Relaxed structures from a DFT study of Pd on Mo's site in free-standing monolayer 2H-MoS2

They can include metastable forms and reference structures, such as a clean host or a free molecule. Learned potentials proposed many of the starting structures, and made any amorphous part.

A slab (Mo35PdS72, charge +1, net moment 1 μB), relaxed in r2SCAN+rVV10:
108
Lattice="19.0338 0 0 -9.5169 16.4837 0 0 0 19" pbc="T T F"
S 7.734 15.436 7.775
S 12.691 1.832 7.943
S 15.909 1.841 7.939
S 7.93 10.048 7.94
S 6.287 12.748 7.9
S 3.133 12.797 7.936
S 9.542 12.803 7.928
S 4.681 15.541 7.906
S 6.341 1.837 8
S 9.514 1.831 7.969
S -1.567 4.615 7.991
S 1.607 4.613 8.009
S 4.766 4.573 8.001
S 7.934 4.573 7.976
S 11.108 4.575 7.959
S 14.286 4.576 7.956
S -3.17 7.331 7.97
S 0.003 7.337 7.984
S 3.175 7.327 7.982
S 6.346 7.312 7.968
S 9.523 7.313 7.957
S 12.695 7.318 7.958
S 4.74 10.048 7.951
S -4.756 10.071 7.969
S -1.593 10.074 7.974
S 1.572 10.066 7.968
S 11.114 10.06 7.954
S -6.325 12.82 7.981
S -3.177 12.824 7.984
S -0.019 12.816 7.968
S -4.757 15.574 8.007
S -1.596 15.57 7.983
S 1.561 15.562 7.954
S 3.167 1.835 8.057
S 0.025 1.908 8.066
S -7.955 15.573 8.09
Mo 7.884 13.692 9.407
Mo 6.329 16.414 9.401
Mo 9.518 0 9.527
Mo 7.943 2.748 9.539
Mo 11.114 2.743 9.514
Mo 14.289 2.73 9.497
Mo -3.177 5.502 9.529
Mo 6.358 5.496 9.54
Mo 9.527 5.49 9.521
Mo 12.697 5.486 9.515
Mo -1.59 8.249 9.535
Mo 4.763 8.242 9.526
Mo 7.937 8.233 9.512
Mo 11.108 8.232 9.513
Mo 14.272 8.238 9.522
Mo 1.587 8.251 9.538
Mo -3.176 10.986 9.533
Mo -0.007 10.989 9.529
Mo 3.163 10.982 9.512
Mo 6.332 10.96 9.494
Mo 9.51 10.973 9.494
Mo 12.69 10.978 9.526
Mo -1.588 13.736 9.537
Mo 1.576 13.73 9.513
Mo 4.73 13.711 9.469
Mo 11.117 13.679 9.546
Mo 3.155 16.48 9.497
Mo 6.356 0.004 9.556
Mo -1.577 2.805 9.556
Mo 1.603 2.842 9.615
Mo 4.776 2.758 9.576
Mo 0.012 5.529 9.558
Mo 3.194 5.519 9.558
Mo -4.751 13.735 9.554
Mo -6.297 16.457 9.607
Pd 0.368 0.294 9.743
S 7.947 15.554 10.91
S 15.88 1.773 11.028
S 6.332 12.811 11.017
S 9.472 12.813 11.033
S 4.763 15.549 11.013
S 6.374 1.838 11.114
S 9.539 1.831 11.084
S 12.706 1.821 11.061
S 3.203 1.85 11.148
S -1.602 4.629 11.106
S 4.786 4.6 11.116
S 7.952 4.583 11.091
S 11.115 4.572 11.073
S 14.275 4.554 11.069
S 1.614 4.673 11.144
S -3.184 7.332 11.086
S 6.36 7.335 11.084
S 9.524 7.322 11.073
S 12.687 7.315 11.074
S -0.003 7.36 11.105
S 3.187 7.357 11.101
S -4.764 10.062 11.085
S -1.59 10.078 11.09
S 1.587 10.086 11.085
S 4.758 10.078 11.071
S 7.928 10.067 11.059
S 11.089 10.063 11.067
S -6.334 12.788 11.106
S -3.164 12.809 11.099
S 0.004 12.82 11.085
S 3.171 12.818 11.059
S -4.705 15.55 11.136
S -1.566 15.565 11.098
S 1.593 15.562 11.07
S 0.008 2.044 11.225
S -7.835 15.498 11.185

A slab (Mo35PdS72, charge +2), relaxed in HSE06:
108
Lattice="18.902 0 0 -9.451 16.3696 0 0 0 19" pbc="T T F"
S 7.62 15.313 7.785
S 6.23 12.66 7.94
S 4.628 15.434 7.94
S 6.304 1.829 8.03
S 9.448 1.825 8.001
S 12.597 1.828 7.976
S 15.784 1.826 7.968
S 4.736 4.544 8.03
S 7.88 4.55 8.007
S -1.559 4.573 8.021
S 1.592 4.561 8.04
S 11.028 4.552 7.991
S 14.182 4.551 7.989
S -3.15 7.277 8.005
S 0.002 7.277 8.017
S 3.152 7.27 8.014
S 6.305 7.269 8.001
S 9.456 7.274 7.991
S 12.603 7.276 7.992
S -4.724 10.003 8.005
S -1.581 10 8.008
S 1.561 9.991 8.001
S 4.707 9.979 7.986
S 7.881 9.995 7.976
S 11.032 10.006 7.989
S -6.27 12.733 8.021
S -3.148 12.733 8.017
S -0.018 12.725 8.001
S 3.104 12.705 7.97
S 9.474 12.756 7.968
S -4.705 15.467 8.04
S -1.579 15.464 8.014
S 1.545 15.457 7.986
S 0.014 1.844 8.105
S 3.156 1.822 8.083
S -7.847 15.46 8.105
Mo 7.799 13.628 9.433
Mo 6.251 16.309 9.432
Mo 12.576 0.002 9.523
Mo 11.033 2.732 9.539
Mo 14.184 2.719 9.523
Mo 9.46 5.461 9.546
Mo 12.605 5.456 9.541
Mo 7.883 8.188 9.539
Mo 11.028 8.188 9.541
Mo 14.172 8.182 9.55
Mo 3.139 10.904 9.539
Mo 6.29 10.89 9.523
Mo 9.447 10.924 9.523
Mo 1.562 13.635 9.539
Mo 4.684 13.617 9.497
Mo 6.322 0.009 9.581
Mo 9.452 0.005 9.552
Mo 4.748 2.741 9.598
Mo 7.89 2.737 9.564
Mo -1.564 2.775 9.577
Mo 1.592 2.794 9.634
Mo 0.01 5.475 9.581
Mo 3.168 5.47 9.581
Mo 6.315 5.464 9.564
Mo 15.746 5.458 9.555
Mo -1.579 8.185 9.561
Mo 1.576 8.186 9.563
Mo 4.73 8.183 9.552
Mo -3.151 10.91 9.561
Mo -0.006 10.909 9.555
Mo 12.6 10.908 9.555
Mo -7.83 13.628 9.577
Mo -4.704 13.64 9.581
Mo -1.573 13.641 9.563
Mo -6.235 16.352 9.634
Pd 0.327 0.189 9.773
S 15.758 1.763 11.048
S 6.276 12.724 11.036
S 9.406 12.764 11.048
S 4.707 15.443 11.036
S 7.822 15.429 10.961
S 6.336 1.831 11.131
S 9.472 1.826 11.102
S 12.612 1.817 11.079
S 11.035 4.549 11.092
S 14.17 4.528 11.089
S -1.59 4.584 11.124
S 4.754 4.571 11.131
S 7.897 4.559 11.108
S -3.162 7.277 11.104
S -0.002 7.297 11.121
S 3.163 7.297 11.117
S 6.317 7.29 11.102
S 9.457 7.282 11.092
S 12.595 7.272 11.094
S -4.73 9.993 11.104
S -1.577 10.002 11.109
S 1.575 10.009 11.104
S 4.724 10.006 11.09
S 7.88 10.013 11.079
S 11.007 10.007 11.089
S -6.276 12.701 11.124
S -3.133 12.719 11.121
S 0.004 12.729 11.104
S 3.141 12.727 11.081
S -1.55 15.46 11.117
S 1.576 15.457 11.09
S 3.191 1.842 11.167
S 0.008 1.975 11.215
S 1.599 4.617 11.156
S -7.737 15.389 11.215
S -4.652 15.445 11.156

A slab (Mo35PdS72, charge +2, net moment 2 μB), relaxed in HSE06:
108
Lattice="18.902 0 0 -9.451 16.3696 0 0 0 19" pbc="T T F"
S 6.3 1.823 7.941
S 9.453 1.82 7.935
S 12.608 1.822 7.933
S 15.777 1.81 7.947
S 0.004 1.963 7.94
S 4.733 4.548 7.941
S 7.88 4.541 7.938
S 11.029 4.541 7.936
S 14.178 4.543 7.937
S -1.577 4.604 7.941
S 1.59 4.607 7.938
S -3.154 7.287 7.939
S 0.001 7.303 7.938
S 3.157 7.289 7.939
S 6.303 7.265 7.936
S 9.454 7.259 7.935
S 12.604 7.264 7.936
S -4.725 9.998 7.937
S -1.579 10.012 7.938
S 1.573 10.011 7.936
S 4.721 9.993 7.932
S 7.873 9.974 7.932
S 11.033 9.977 7.935
S -6.288 12.712 7.93
S -3.152 12.733 7.94
S -0.005 12.736 7.935
S 3.139 12.725 7.931
S 6.273 12.694 7.912
S 9.452 12.683 7.931
S 4.704 15.443 7.921
S 7.816 15.389 7.918
S -4.723 15.455 7.938
S -1.579 15.465 7.939
S 1.57 15.463 7.934
S 3.143 1.825 7.96
S -7.894 15.437 7.98
Mo 6.297 0.004 9.49
Mo 9.451 0.004 9.485
Mo 12.602 0.001 9.48
Pd 0.201 0.262 9.535
Mo 4.73 2.733 9.495
Mo 7.88 2.726 9.488
Mo 11.031 2.724 9.485
Mo 14.187 2.724 9.486
Mo -1.563 2.803 9.496
Mo 1.581 2.818 9.506
Mo 9.455 5.446 9.487
Mo 12.605 5.448 9.487
Mo -3.159 5.47 9.491
Mo 0.006 5.499 9.495
Mo 3.166 5.478 9.493
Mo 6.306 5.452 9.489
Mo -1.578 8.198 9.49
Mo 1.578 8.199 9.49
Mo 4.732 8.184 9.487
Mo 7.877 8.166 9.485
Mo 11.029 8.166 9.487
Mo 14.172 8.183 9.489
Mo -3.155 10.914 9.489
Mo -0.002 10.921 9.487
Mo 3.15 10.911 9.484
Mo 6.295 10.892 9.481
Mo 9.451 10.876 9.483
Mo 12.602 10.898 9.488
Mo -4.727 13.639 9.491
Mo -1.577 13.645 9.487
Mo 1.572 13.643 9.483
Mo 4.719 13.63 9.477
Mo 7.85 13.558 9.467
Mo 11.035 13.568 9.49
Mo -6.281 16.343 9.499
Mo 6.273 16.323 9.475
S 3.152 1.826 11.041
S 6.306 1.822 11.041
S 9.456 1.818 11.037
S 12.608 1.818 11.033
S 15.77 1.8 11.025
S 7.882 4.542 11.038
S 11.029 4.539 11.037
S 14.175 4.54 11.039
S -1.581 4.606 11.048
S 4.737 4.552 11.044
S -3.156 7.288 11.04
S 0.001 7.309 11.046
S 3.16 7.295 11.041
S 6.305 7.268 11.039
S 9.453 7.26 11.037
S 12.602 7.264 11.039
S -4.726 9.998 11.039
S -1.577 10.015 11.039
S 1.576 10.015 11.038
S 4.724 9.999 11.036
S 7.872 9.978 11.034
S 11.029 9.978 11.037
S -3.149 12.732 11.038
S -0.001 12.738 11.036
S 3.145 12.729 11.031
S 6.282 12.706 11.038
S 9.439 12.687 11.029
S -7.869 15.427 11.028
S 4.71 15.442 11.032
S 7.865 15.422 10.973
S -4.713 15.452 11.048
S -1.574 15.464 11.036
S 1.575 15.462 11.032
S 0.005 1.993 11.088
S 1.593 4.619 11.057
S -6.289 12.709 11.05

A slab (Mo35PdS72, charge +2), relaxed in HSE06:
108
Lattice="18.902 0 0 -9.451 16.3696 0 0 0 19" pbc="T T F"
S 6.297 1.824 7.948
S 9.452 1.82 7.937
S 12.608 1.823 7.934
S 15.781 1.816 7.948
S 4.731 4.547 7.949
S 7.879 4.541 7.942
S 11.03 4.541 7.939
S 14.18 4.543 7.942
S -3.154 7.285 7.946
S 0 7.302 7.946
S 3.155 7.288 7.944
S 6.302 7.262 7.939
S 9.455 7.257 7.938
S 12.604 7.263 7.94
S -4.727 9.998 7.943
S -1.581 10.012 7.943
S 1.569 10.009 7.939
S 4.717 9.989 7.932
S 7.871 9.97 7.93
S 11.034 9.975 7.937
S -6.288 12.715 7.936
S -3.155 12.734 7.945
S -0.008 12.736 7.938
S 3.135 12.724 7.929
S 6.262 12.681 7.9
S 9.46 12.68 7.926
S 4.701 15.442 7.913
S 7.783 15.365 7.88
S -4.729 15.459 7.946
S -1.581 15.465 7.943
S 1.568 15.463 7.934
S 3.139 1.826 7.977
S 0.011 1.951 7.972
S -1.574 4.601 7.953
S 1.589 4.605 7.952
S -7.908 15.441 8
Mo 7.842 13.553 9.445
Mo 6.297 0.005 9.496
Mo 9.451 0.004 9.487
Mo 12.603 0.001 9.478
Mo 4.73 2.735 9.506
Mo 7.88 2.725 9.492
Mo 11.031 2.723 9.487
Mo 14.187 2.722 9.488
Mo -1.564 2.8 9.508
Mo 1.582 2.825 9.53
Mo 9.455 5.446 9.49
Mo 12.605 5.447 9.491
Mo -3.159 5.47 9.498
Mo 0.007 5.5 9.507
Mo 3.167 5.481 9.502
Mo 6.306 5.452 9.494
Mo -1.579 8.199 9.497
Mo 1.577 8.2 9.495
Mo 4.731 8.184 9.49
Mo 7.877 8.165 9.486
Mo 11.029 8.165 9.489
Mo 14.171 8.183 9.493
Mo -3.156 10.915 9.494
Mo -0.004 10.921 9.491
Mo 3.148 10.911 9.484
Mo 6.294 10.889 9.478
Mo 9.447 10.874 9.481
Mo 12.6 10.899 9.493
Mo -4.729 13.641 9.497
Mo -1.578 13.646 9.491
Mo 1.571 13.643 9.483
Mo 4.717 13.628 9.471
Mo 11.035 13.565 9.495
Mo -6.28 16.345 9.515
Mo 6.275 16.323 9.465
Pd 0.219 0.272 9.588
S 7.899 15.437 10.92
S 6.309 1.822 11.048
S 9.458 1.817 11.039
S 12.609 1.814 11.034
S 15.769 1.796 11.028
S 7.884 4.542 11.043
S 11.029 4.538 11.039
S 14.174 4.537 11.044
S -3.158 7.289 11.047
S 3.16 7.299 11.048
S 6.306 7.269 11.042
S 9.453 7.26 11.039
S 12.6 7.263 11.043
S -4.728 9.998 11.044
S -1.579 10.016 11.044
S 1.575 10.018 11.041
S 4.724 10 11.036
S 7.869 9.978 11.033
S 11.024 9.978 11.039
S -3.149 12.733 11.043
S -0.001 12.739 11.039
S 3.145 12.731 11.03
S 6.283 12.707 11.03
S 9.435 12.689 11.023
S 4.716 15.441 11.026
S -1.572 15.464 11.039
S 1.578 15.462 11.031
S 3.159 1.828 11.058
S 0.011 2.015 11.12
S -1.583 4.606 11.058
S 1.597 4.631 11.073
S 4.74 4.555 11.052
S 0 7.313 11.054
S -6.291 12.709 11.056
S -7.851 15.422 11.052
S -4.708 15.452 11.057

A slab (Mo35PdS72, charge +1, net moment 3 μB), relaxed in HSE06:
108
Lattice="18.902 0 0 -9.451 16.3696 0 0 0 19" pbc="T T F"
S 9.446 1.82 7.95
S 4.725 4.545 7.95
S -1.589 4.598 7.938
S 1.577 4.589 7.942
S -3.155 7.288 7.948
S 0 7.295 7.949
S 6.299 7.271 7.949
S 12.597 7.273 7.95
S -4.717 9.993 7.948
S -1.57 10.007 7.949
S 1.578 10.009 7.949
S -6.264 12.695 7.938
S -3.134 12.723 7.949
S 0.006 12.732 7.95
S 6.286 12.722 7.942
S -4.689 15.44 7.943
S 4.709 15.453 7.942
S 3.139 1.812 7.962
S 6.298 1.819 7.95
S 12.588 1.823 7.951
S 15.731 1.829 7.957
S -0.028 1.913 7.954
S 7.872 4.545 7.95
S 11.018 4.547 7.95
S 14.164 4.558 7.95
S 3.154 7.285 7.95
S 9.447 7.269 7.95
S 4.725 10.002 7.95
S 7.872 9.991 7.951
S 11.029 9.987 7.95
S 3.148 12.731 7.952
S 9.45 12.709 7.957
S -7.81 15.389 7.955
S -1.566 15.459 7.951
S 1.573 15.461 7.951
S 7.858 15.451 7.98
Mo 6.312 -0.002 9.499
Mo 9.452 0.002 9.5
Mo 12.594 0.001 9.501
Mo 15.698 0.005 9.5
Pd 0.338 0.197 9.499
Mo 4.723 2.727 9.499
Mo 7.871 2.727 9.499
Mo 11.016 2.73 9.5
Mo 14.157 2.74 9.5
Mo 1.558 2.797 9.499
Mo 17.275 2.808 9.5
Mo -3.163 5.478 9.5
Mo -0.002 5.484 9.499
Mo 3.155 5.467 9.499
Mo 6.297 5.454 9.499
Mo 9.445 5.453 9.5
Mo 12.592 5.459 9.5
Mo -1.577 8.193 9.5
Mo 1.578 8.194 9.5
Mo 4.728 8.185 9.5
Mo 7.872 8.176 9.5
Mo 11.024 8.176 9.5
Mo 14.174 8.184 9.5
Mo -6.289 10.891 9.5
Mo -3.144 10.907 9.5
Mo 0.004 10.916 9.5
Mo 3.152 10.913 9.5
Mo 6.298 10.906 9.5
Mo 9.451 10.891 9.5
Mo -4.704 13.626 9.5
Mo -1.566 13.639 9.5
Mo 1.575 13.643 9.5
Mo 4.722 13.64 9.5
Mo 7.853 13.593 9.5
Mo 11.069 13.557 9.5
Mo -6.25 16.32 9.499
S 3.139 1.813 11.035
S 6.298 1.82 11.048
S 9.445 1.82 11.05
S 12.588 1.823 11.05
S 15.731 1.83 11.044
S -0.028 1.912 11.044
S 4.725 4.544 11.048
S 7.872 4.545 11.048
S 11.018 4.547 11.049
S 14.164 4.558 11.05
S 3.154 7.284 11.049
S 6.299 7.27 11.05
S 9.447 7.269 11.049
S 12.597 7.273 11.05
S 4.725 10.001 11.049
S 7.872 9.99 11.049
S 11.029 9.987 11.05
S 3.148 12.731 11.049
S 9.45 12.709 11.044
S -7.81 15.39 11.044
S -1.566 15.459 11.049
S 1.573 15.461 11.05
S 7.859 15.45 11.02
S -1.589 4.599 11.061
S 1.577 4.588 11.056
S -3.155 7.288 11.051
S 0 7.295 11.05
S -4.717 9.993 11.051
S -1.57 10.007 11.05
S 1.578 10.009 11.05
S -6.263 12.694 11.062
S -3.133 12.723 11.051
S 0.005 12.732 11.05
S 6.287 12.721 11.058
S -4.689 15.441 11.057
S 4.709 15.453 11.059

A slab (Mo35PdS72, charge +1, net moment 1 μB), relaxed in HSE06:
108
Lattice="18.902 0 0 -9.451 16.3696 0 0 0 19" pbc="T T F"
S 0.01 2.053 7.783
S -7.804 15.397 7.84
S 3.177 1.837 7.864
S 6.326 1.824 7.897
S 9.471 1.818 7.925
S 12.62 1.808 7.945
S 7.895 4.549 7.919
S 11.038 4.538 7.934
S 14.177 4.522 7.938
S -1.591 4.609 7.901
S 4.75 4.568 7.895
S 1.603 4.651 7.866
S -3.162 7.285 7.922
S -0.004 7.316 7.904
S 3.163 7.31 7.908
S 6.313 7.281 7.925
S 9.457 7.268 7.935
S 12.6 7.262 7.933
S -4.731 9.993 7.924
S -1.581 10.012 7.918
S 1.573 10.018 7.923
S 4.722 10.006 7.935
S 7.871 9.992 7.947
S 11.015 9.988 7.94
S -6.292 12.699 7.9
S -3.145 12.723 7.911
S 0.001 12.733 7.924
S 3.146 12.729 7.947
S -4.682 15.443 7.876
S -1.561 15.459 7.913
S 1.579 15.455 7.937
S 15.777 1.758 7.978
S 6.284 12.716 7.984
S 9.402 12.712 7.972
S 4.728 15.44 7.99
S 7.881 15.433 8.085
Pd 0.339 0.31 9.263
Mo 6.306 0.003 9.447
Mo 4.739 2.738 9.428
Mo -1.556 2.797 9.442
Mo 1.589 2.833 9.388
Mo 0.01 5.5 9.443
Mo 3.17 5.486 9.444
Mo -4.723 13.64 9.449
Mo -6.263 16.341 9.399
Mo 9.449 0 9.474
Mo 7.886 2.727 9.462
Mo 11.037 2.723 9.485
Mo 14.194 2.71 9.5
Mo 9.46 5.449 9.479
Mo 12.61 5.445 9.484
Mo -3.155 5.468 9.471
Mo 6.311 5.456 9.462
Mo -1.58 8.196 9.466
Mo 1.575 8.198 9.463
Mo 4.729 8.185 9.474
Mo 7.88 8.172 9.487
Mo 11.03 8.171 9.486
Mo 14.173 8.182 9.477
Mo -3.157 10.912 9.468
Mo -0.009 10.916 9.472
Mo 3.14 10.907 9.487
Mo 6.285 10.882 9.503
Mo 9.445 10.889 9.503
Mo 12.602 10.901 9.474
Mo -1.579 13.642 9.465
Mo 1.563 13.635 9.487
Mo 4.696 13.615 9.527
Mo 11.036 13.577 9.454
Mo 3.135 16.365 9.501
Mo 7.829 13.581 9.585
Mo 6.287 16.291 9.59
S 3.14 1.824 10.938
S 0.024 1.919 10.934
S -7.922 15.47 10.898
S 6.294 1.824 10.994
S 9.449 1.818 11.023
S 12.607 1.818 11.046
S 15.805 1.823 11.046
S 4.731 4.542 10.994
S 7.878 4.539 11.017
S 11.032 4.541 11.032
S 14.188 4.541 11.034
S -1.559 4.592 11.002
S 1.595 4.592 10.986
S -3.15 7.283 11.022
S 0.001 7.294 11.01
S 3.152 7.281 11.012
S 6.301 7.261 11.024
S 9.456 7.26 11.034
S 12.607 7.265 11.033
S -4.725 10.002 11.024
S -1.584 10.008 11.019
S 1.56 10 11.025
S 4.706 9.979 11.04
S 7.872 9.975 11.049
S 11.038 9.985 11.037
S -6.286 12.729 11.015
S -3.159 12.736 11.009
S -0.02 12.73 11.025
S -4.731 15.465 10.988
S -1.588 15.463 11.011
S 1.55 15.455 11.037
S 3.111 12.709 11.053
S 6.241 12.658 11.088
S 9.47 12.704 11.06
S 4.651 15.431 11.08
S 7.672 15.318 11.217

A slab (Mo35PdS72, net moment 2 μB), relaxed in HSE06:
108
Lattice="18.902 0 0 -9.451 16.3696 0 0 0 19" pbc="T T F"
S 7.691 15.354 7.81
S 6.253 12.683 7.933
S 4.659 15.443 7.934
S 6.29 1.82 8.013
S 9.442 1.82 7.986
S 12.591 1.824 7.967
S 15.763 1.836 7.965
S 4.722 4.536 8.013
S 7.87 4.544 7.992
S 11.022 4.549 7.978
S -1.57 4.594 7.991
S 1.579 4.569 8.019
S 14.177 4.559 7.977
S -3.149 7.288 7.984
S 0.002 7.287 7.997
S 3.149 7.275 7.996
S 6.297 7.266 7.986
S 9.451 7.27 7.978
S 12.602 7.275 7.978
S -4.714 9.998 7.984
S -1.574 10.005 7.987
S 1.567 9.999 7.982
S 4.711 9.987 7.972
S 7.876 9.992 7.966
S 11.037 9.998 7.977
S -6.258 12.713 7.992
S -3.14 12.728 7.998
S -0.009 12.727 7.983
S 3.12 12.714 7.959
S 9.472 12.732 7.966
S -4.705 15.452 8.02
S -1.576 15.459 7.996
S 1.554 15.456 7.972
S -0.016 1.85 8.103
S 3.131 1.808 8.071
S -7.858 15.431 8.103
Mo 7.83 13.618 9.436
Mo 6.257 16.341 9.436
Mo 9.452 0 9.534
Mo 7.878 2.729 9.545
Mo 11.024 2.729 9.524
Mo 14.169 2.73 9.513
Mo -3.158 5.479 9.536
Mo 6.303 5.458 9.545
Mo 9.451 5.457 9.53
Mo 12.599 5.458 9.525
Mo -4.726 8.185 9.531
Mo -1.577 8.194 9.54
Mo 1.576 8.195 9.543
Mo 4.726 8.186 9.534
Mo 7.876 8.182 9.524
Mo 11.026 8.182 9.525
Mo -6.285 10.894 9.537
Mo -3.143 10.906 9.54
Mo 0 10.913 9.535
Mo 3.143 10.909 9.523
Mo 6.288 10.896 9.51
Mo 9.448 10.905 9.512
Mo -1.566 13.637 9.543
Mo 1.568 13.637 9.523
Mo 4.699 13.626 9.488
Mo 3.129 16.366 9.511
Mo 4.732 2.732 9.577
Mo -1.615 2.818 9.564
Mo 1.566 2.812 9.613
Mo 0.001 5.489 9.561
Mo 3.158 5.474 9.56
Mo -7.819 13.562 9.565
Mo -4.697 13.626 9.562
Mo -6.233 16.32 9.613
Mo -3.131 16.367 9.56
Pd 0.436 0.253 9.737
S 7.876 15.46 10.948
S 15.735 1.774 11.039
S 6.29 12.734 11.028
S 9.404 12.739 11.039
S 4.723 15.449 11.028
S 3.166 1.828 11.137
S 6.32 1.822 11.109
S 9.462 1.82 11.083
S 12.601 1.815 11.064
S 11.028 4.547 11.074
S 14.168 4.542 11.071
S -1.599 4.612 11.118
S 1.587 4.625 11.135
S 4.738 4.562 11.108
S 7.885 4.552 11.088
S -3.16 7.29 11.086
S -0.002 7.307 11.099
S 3.159 7.3 11.095
S 6.307 7.284 11.082
S 9.451 7.277 11.074
S 12.597 7.272 11.075
S -4.718 9.988 11.086
S -1.57 10.006 11.089
S 1.578 10.014 11.084
S 4.724 10.009 11.073
S 7.873 10.005 11.064
S 11.018 9.998 11.071
S -6.257 12.678 11.119
S -3.124 12.714 11.1
S 0.011 12.729 11.085
S 3.15 12.731 11.063
S -4.652 15.431 11.135
S -1.549 15.455 11.096
S 1.579 15.456 11.074
S -0.022 1.988 11.19
S -7.741 15.356 11.19

A slab (Mo35PdS72), relaxed in HSE06:
108
Lattice="18.902 0 0 -9.451 16.3696 0 0 0 19" pbc="T T F"
S 7.724 15.323 7.786
S 12.615 1.814 7.935
S 15.818 1.825 7.94
S 11.037 4.536 7.948
S 14.194 4.538 7.947
S 9.459 7.253 7.945
S 12.613 7.261 7.946
S 4.708 9.984 7.936
S 7.868 9.964 7.928
S 11.044 9.974 7.941
S 3.122 12.714 7.926
S 6.261 12.66 7.891
S 9.471 12.667 7.905
S 4.673 15.433 7.9
S 1.56 15.455 7.943
S 3.132 1.825 8.045
S 6.291 1.822 7.984
S 9.453 1.815 7.957
S 0.033 1.964 8.038
S 4.729 4.541 7.985
S 7.879 4.535 7.962
S -1.557 4.604 7.978
S 1.598 4.611 7.992
S -3.148 7.29 7.955
S 0.003 7.306 7.966
S 3.154 7.29 7.965
S 6.299 7.258 7.954
S -4.724 10.005 7.952
S -1.583 10.015 7.957
S 1.563 10.008 7.952
S -6.302 12.73 7.96
S -3.163 12.739 7.968
S -0.017 12.734 7.952
S -4.738 15.464 7.986
S -1.587 15.463 7.967
S -7.963 15.48 8.101
Mo 7.871 13.557 9.398
Mo 6.316 16.285 9.392
Mo 6.302 0.001 9.529
Mo 7.887 2.723 9.515
Mo 11.043 2.718 9.494
Mo 14.201 2.705 9.481
Mo -1.559 2.811 9.538
Mo 9.463 5.443 9.499
Mo 12.615 5.442 9.494
Mo -3.152 5.477 9.507
Mo 0.013 5.517 9.536
Mo 3.173 5.497 9.534
Mo 6.311 5.453 9.516
Mo -4.726 8.185 9.5
Mo -1.579 8.205 9.51
Mo 1.577 8.208 9.514
Mo 4.73 8.19 9.503
Mo 7.88 8.163 9.49
Mo 11.035 8.162 9.492
Mo -3.157 10.915 9.508
Mo -0.007 10.922 9.504
Mo 3.144 10.911 9.49
Mo 6.284 10.882 9.473
Mo 9.445 10.87 9.473
Mo 12.605 10.902 9.501
Mo 10.992 13.548 9.514
Mo -4.731 13.642 9.525
Mo -1.58 13.642 9.511
Mo 1.569 13.636 9.491
Mo 4.709 13.617 9.451
Mo 0.002 16.367 9.503
Mo 3.147 16.362 9.479
Mo 4.737 2.738 9.55
Mo 1.589 2.86 9.594
Mo -6.269 16.33 9.576
Pd 0.378 0.375 9.71
S 7.941 15.442 10.863
S 12.627 1.803 11.034
S 15.791 1.759 11.003
S 11.043 4.534 11.043
S 14.184 4.52 11.04
S 9.46 7.262 11.042
S 12.606 7.26 11.044
S 4.724 10.01 11.043
S 7.868 9.981 11.028
S 11.021 9.979 11.035
S 3.156 12.733 11.029
S 6.301 12.715 10.994
S 9.403 12.677 11.016
S 4.747 15.439 10.99
S 1.587 15.454 11.039
S 3.172 1.835 11.109
S 6.323 1.82 11.079
S 9.473 1.814 11.052
S 7.895 4.545 11.058
S -1.59 4.622 11.076
S 4.748 4.568 11.082
S 1.606 4.674 11.114
S -3.16 7.293 11.055
S -0.002 7.33 11.074
S 3.166 7.32 11.069
S 6.312 7.279 11.051
S -4.731 9.998 11.053
S -1.581 10.019 11.058
S 1.576 10.027 11.054
S -6.313 12.705 11.071
S -3.152 12.727 11.062
S 0.002 12.737 11.052
S -7.829 15.401 11.124
S -4.689 15.439 11.099
S -1.562 15.458 11.062
S 0.015 2.103 11.214
